Relaxed structures: Fm-3m NaCl(100) on Cmcm CsCuO(010)

8 cells of NaCl(100) on 4 of CsCuO(010), with [01-1] along [101]; the film is strained by +0.7% and −4.8% in the plane and +1.1% along its normal. The learned potential PET-MAD placed the film on the substrate, for up to three pairs of terminations. DFT then relaxed up to 6 Å on each side of the interface, with the rest of the substrate held and the rest of the film rigid, and the same atoms of each slab alone.

The interface (56 Cl, 40 Cs, 40 Cu, 56 Na and 40 O atoms), relaxed in r2SCAN+rVV10:
232
Lattice="4.9161 6.0065 0 -9.8321 12.0131 0 0 0 57.6" pbc="T T F"
Cs -1.25 3.019 6.826
Cs -6.166 9.025 6.826
Cs -1.25 9.025 6.826
Cs -6.166 15.032 6.826
O -1.229 6.04 7.379
O 3.687 6.04 7.379
O -6.146 12.046 7.379
O -1.229 12.046 7.379
Cu 0.008 0.011 8.682
Cu -4.908 6.018 8.682
Cu -2.464 6.021 8.687
Cu 0.008 6.018 8.682
Cu 2.452 6.021 8.687
Cu -7.38 12.028 8.687
Cu -4.908 12.024 8.682
Cu -2.464 12.028 8.687
O -3.689 5.999 10.033
O 1.228 5.999 10.033
O -8.604 12.006 10.033
O -3.688 12.006 10.033
Cs 1.223 3.006 10.575
Cs -3.693 9.012 10.575
Cs 1.223 9.012 10.575
Cs -3.693 15.019 10.575
Cs -1.229 6.007 11.958
Cs 3.687 6.007 11.958
Cs -6.145 12.013 11.958
Cs -1.229 12.013 11.958
O -1.229 3.003 12.452
O -6.145 9.01 12.452
O -1.229 9.01 12.452
O -6.145 15.016 12.452
Cu -2.458 3.003 13.796
Cu 0 3.003 13.796
Cu 2.458 3.003 13.796
Cu -7.374 9.01 13.796
Cu -4.916 9.01 13.796
Cu -2.458 9.01 13.796
Cu 0 9.01 13.796
Cu -4.916 15.016 13.796
O 1.229 3.003 15.14
O -3.687 9.01 15.14
O 1.229 9.01 15.14
O -3.687 15.016 15.14
Cs -3.687 6.007 15.634
Cs 1.229 6.007 15.634
Cs -8.603 12.013 15.634
Cs -3.687 12.013 15.634
Cs -1.229 3.003 17.067
Cs -6.145 9.01 17.067
Cs -1.229 9.01 17.067
Cs -6.145 15.016 17.067
O -1.229 6.007 17.561
O 3.687 6.007 17.561
O -6.145 12.013 17.561
O -1.229 12.013 17.561
Cu 0 0 18.905
Cu -4.916 6.007 18.905
Cu -2.458 6.007 18.905
Cu 0 6.007 18.905
Cu 2.458 6.007 18.905
Cu -7.374 12.013 18.905
Cu -4.916 12.013 18.905
Cu -2.458 12.013 18.905
O -3.687 6.007 20.249
O 1.229 6.007 20.249
O -8.603 12.013 20.249
O -3.687 12.013 20.249
Cs 1.229 3.003 20.743
Cs -3.687 9.01 20.743
Cs 1.229 9.01 20.743
Cs -3.687 15.016 20.743
Cs -1.229 6.007 22.176
Cs 3.687 6.007 22.176
Cs -6.145 12.013 22.176
Cs -1.229 12.013 22.176
O -1.229 3.003 22.669
O -6.145 9.01 22.669
O -1.229 9.01 22.669
O -6.145 15.016 22.669
Cu -2.458 3.003 24.014
Cu 0 3.003 24.014
Cu 2.458 3.003 24.014
Cu -7.374 9.01 24.014
Cu -4.916 9.01 24.014
Cu -2.458 9.01 24.014
Cu 0 9.01 24.014
Cu -4.916 15.016 24.014
O 1.229 3.003 25.358
O -3.687 9.01 25.358
O 1.229 9.01 25.358
O -3.687 15.016 25.358
Cs -3.687 6.007 25.852
Cs 1.229 6.007 25.852
Cs -8.603 12.013 25.852
Cs -3.687 12.013 25.852
Cs -1.161 3.022 27.206
Cs -1.184 9.011 27.249
Cs -6.077 15.028 27.23
Cs -6.096 9.005 27.259
O -6.24 12.018 27.718
O 3.501 6.02 27.836
O -1.283 12.003 27.806
O -1.329 6.008 27.926
Cu -7.48 12.005 29.045
Cu 4.777 6.024 29.138
Cu -5.037 12.026 29.09
Cu -2.564 12.043 29.096
Cu -2.587 6.065 29.228
Cu 2.321 6.059 29.211
Cu -0.122 12.018 29.206
Cu -0.129 6.078 29.291
O -8.686 12.032 30.383
O -3.817 12.033 30.399
O -3.838 6.043 30.552
O 1.13 6.161 30.586
Cs 1.68 2.931 30.706
Cs 2.06 9.097 30.685
Cs -3.084 9.159 30.816
Cs -3.38 15.048 30.826
Na -4.555 5.957 32.674
Na 0.78 6.499 32.774
Na -5.18 11.288 33.536
Cl -1.884 6.322 33.64
Cl 3.668 7.185 33.591
Cl -4.955 8.575 33.637
Cl -5.568 13.944 33.609
Cl 0.569 9.277 33.654
Cl -2.43 11.501 33.72
Cl 1.202 4.039 33.863
Cl -7.974 10.743 33.866
Na -8.347 13.36 33.928
Na -5.869 16.592 33.922
Na -1.596 3.753 34.1
Na -2.101 8.898 34.133
Na -2.722 14.093 34.092
Cl -5.213 11.213 36.539
Na -1.869 6.319 36.588
Na 3.586 7.074 36.596
Na -4.932 8.559 36.592
Na 0.59 9.336 36.586
Na -2.417 11.57 36.607
Na -5.574 13.829 36.615
Cl -5.839 16.469 36.646
Cl -1.556 3.692 36.723
Na 1.208 4.112 36.658
Cl -4.615 5.949 36.658
Cl 0.877 6.716 36.663
Cl -2.184 8.944 36.737
Na -7.967 10.833 36.662
Cl -8.338 13.462 36.651
Cl -2.8 14.196 36.721
Na -1.558 3.699 39.463
Cl 1.208 4.074 39.463
Na -4.63 5.951 39.463
Cl -1.865 6.327 39.463
Na 0.9 6.702 39.463
Cl 3.666 7.077 39.463
Cl -4.938 8.579 39.463
Na -2.172 8.955 39.463
Cl 0.593 9.33 39.463
Cl -8.01 10.832 39.463
Na -5.245 11.207 39.463
Cl -2.479 11.582 39.463
Na -8.317 13.46 39.463
Cl -5.552 13.835 39.463
Na -2.787 14.21 39.463
Na -5.859 16.463 39.463
Cl -1.558 3.699 42.269
Na 1.208 4.074 42.269
Cl -4.63 5.951 42.269
Na -1.865 6.327 42.269
Cl 0.9 6.702 42.269
Na 3.666 7.077 42.269
Na -4.938 8.579 42.269
Cl -2.172 8.955 42.269
Na 0.593 9.33 42.269
Na -8.01 10.832 42.269
Cl -5.245 11.207 42.269
Na -2.479 11.582 42.269
Cl -8.317 13.46 42.269
Na -5.552 13.835 42.269
Cl -2.787 14.21 42.269
Cl -5.859 16.463 42.269
Na -1.558 3.699 45.075
Cl 1.208 4.074 45.075
Na -4.63 5.951 45.075
Cl -1.865 6.327 45.075
Na 0.9 6.702 45.075
Cl 3.666 7.077 45.075
Cl -4.938 8.579 45.075
Na -2.172 8.955 45.075
Cl 0.593 9.33 45.075
Cl -8.01 10.832 45.075
Na -5.245 11.207 45.075
Cl -2.479 11.582 45.075
Na -8.317 13.46 45.075
Cl -5.552 13.835 45.075
Na -2.787 14.21 45.075
Na -5.859 16.463 45.075
Cl -1.555 3.702 47.865
Na 1.22 4.081 47.899
Cl -4.628 5.955 47.865
Na -1.853 6.334 47.899
Cl 0.903 6.706 47.865
Na 3.678 7.085 47.899
Na -4.925 8.586 47.899
Cl -2.17 8.958 47.865
Na 0.605 9.337 47.899
Na -7.998 10.839 47.899
Cl -5.242 11.21 47.865
Na -2.467 11.589 47.899
Cl -8.315 13.463 47.865
Na -5.54 13.842 47.899
Cl -2.784 14.214 47.865
Cl -5.857 16.466 47.865
Na -1.553 3.703 50.628
Na -4.626 5.955 50.628
Na 0.905 6.706 50.628
Na -2.168 8.958 50.628
Na -5.24 11.211 50.628
Na -8.313 13.463 50.628
Na -2.782 14.214 50.628
Na -5.855 16.466 50.628
Cl 1.212 4.077 50.74
Cl -1.861 6.33 50.74
Cl 3.67 7.08 50.74
Cl -4.933 8.582 50.74
Cl 0.597 9.333 50.74
Cl -8.006 10.834 50.74
Cl -2.475 11.585 50.74
Cl -5.548 13.838 50.74

The strained slab of Fm-3m NaCl(100) alone (56 Cl and 56 Na atoms), relaxed in r2SCAN+rVV10:
112
Lattice="4.9161 6.0065 0 -9.8321 12.0131 0 0 0 30.24" pbc="T T F"
Cl 1.202 4.084 6.656
Cl -1.87 6.338 6.654
Cl 3.66 7.088 6.653
Cl -4.945 8.59 6.657
Cl 0.587 9.339 6.657
Cl -8.015 10.844 6.659
Cl -2.485 11.591 6.655
Cl -5.558 13.845 6.653
Na -1.566 3.713 6.77
Na -4.633 5.959 6.772
Na 0.891 6.713 6.772
Na -2.185 8.965 6.77
Na -5.25 11.221 6.772
Na -8.325 13.47 6.77
Na -2.796 14.223 6.766
Na -5.862 16.476 6.771
Cl -1.566 3.707 9.52
Na 1.199 4.085 9.48
Cl -4.635 5.96 9.523
Na -1.866 6.334 9.485
Cl 0.894 6.711 9.521
Na 3.66 7.087 9.475
Na -4.946 8.589 9.481
Cl -2.18 8.963 9.522
Na 0.586 9.339 9.477
Na -8.019 10.843 9.487
Cl -5.253 11.217 9.525
Na -2.483 11.592 9.48
Cl -8.326 13.469 9.523
Na -5.559 13.845 9.476
Cl -2.793 14.219 9.519
Cl -5.867 16.471 9.521
Na -1.566 3.707 12.31
Cl 1.199 4.082 12.31
Na -4.639 5.959 12.31
Cl -1.874 6.334 12.31
Na 0.892 6.71 12.31
Cl 3.657 7.085 12.31
Cl -4.946 8.587 12.31
Na -2.181 8.962 12.31
Cl 0.585 9.338 12.31
Cl -8.019 10.839 12.31
Na -5.253 11.215 12.31
Cl -2.488 11.59 12.31
Na -8.326 13.467 12.31
Cl -5.561 13.842 12.31
Na -2.795 14.218 12.31
Na -5.868 16.47 12.31
Cl -1.566 3.707 15.116
Na 1.199 4.082 15.116
Cl -4.639 5.959 15.116
Na -1.874 6.334 15.116
Cl 0.892 6.71 15.116
Na 3.657 7.085 15.116
Na -4.946 8.587 15.116
Cl -2.181 8.962 15.116
Na 0.585 9.338 15.116
Na -8.019 10.839 15.116
Cl -5.253 11.215 15.116
Na -2.488 11.59 15.116
Cl -8.326 13.467 15.116
Na -5.561 13.842 15.116
Cl -2.795 14.218 15.116
Cl -5.868 16.47 15.116
Na -1.566 3.707 17.922
Cl 1.199 4.082 17.922
Na -4.639 5.959 17.922
Cl -1.874 6.334 17.922
Na 0.892 6.71 17.922
Cl 3.657 7.085 17.922
Cl -4.946 8.587 17.922
Na -2.181 8.962 17.922
Cl 0.585 9.338 17.922
Cl -8.019 10.839 17.922
Na -5.253 11.215 17.922
Cl -2.488 11.59 17.922
Na -8.326 13.467 17.922
Cl -5.561 13.842 17.922
Na -2.795 14.218 17.922
Na -5.868 16.47 17.922
Cl -1.564 3.71 20.712
Na 1.211 4.089 20.746
Cl -4.636 5.962 20.712
Na -1.861 6.341 20.746
Cl 0.894 6.713 20.712
Na 3.669 7.092 20.746
Na -4.934 8.594 20.746
Cl -2.178 8.966 20.712
Na 0.597 9.345 20.746
Na -8.006 10.846 20.746
Cl -5.251 11.218 20.712
Na -2.476 11.597 20.746
Cl -8.323 13.471 20.712
Na -5.548 13.85 20.746
Cl -2.793 14.221 20.712
Cl -5.865 16.474 20.712
Na -1.562 3.71 23.475
Na -4.634 5.963 23.475
Na 0.896 6.713 23.475
Na -2.176 8.966 23.475
Na -5.249 11.218 23.475
Na -8.321 13.471 23.475
Na -2.791 14.222 23.475
Na -5.863 16.474 23.475
Cl 1.203 4.085 23.587
Cl -1.869 6.337 23.587
Cl 3.661 7.088 23.587
Cl -4.942 8.59 23.587
Cl 0.589 9.34 23.587
Cl -8.014 10.842 23.587
Cl -2.484 11.593 23.587
Cl -5.556 13.845 23.587
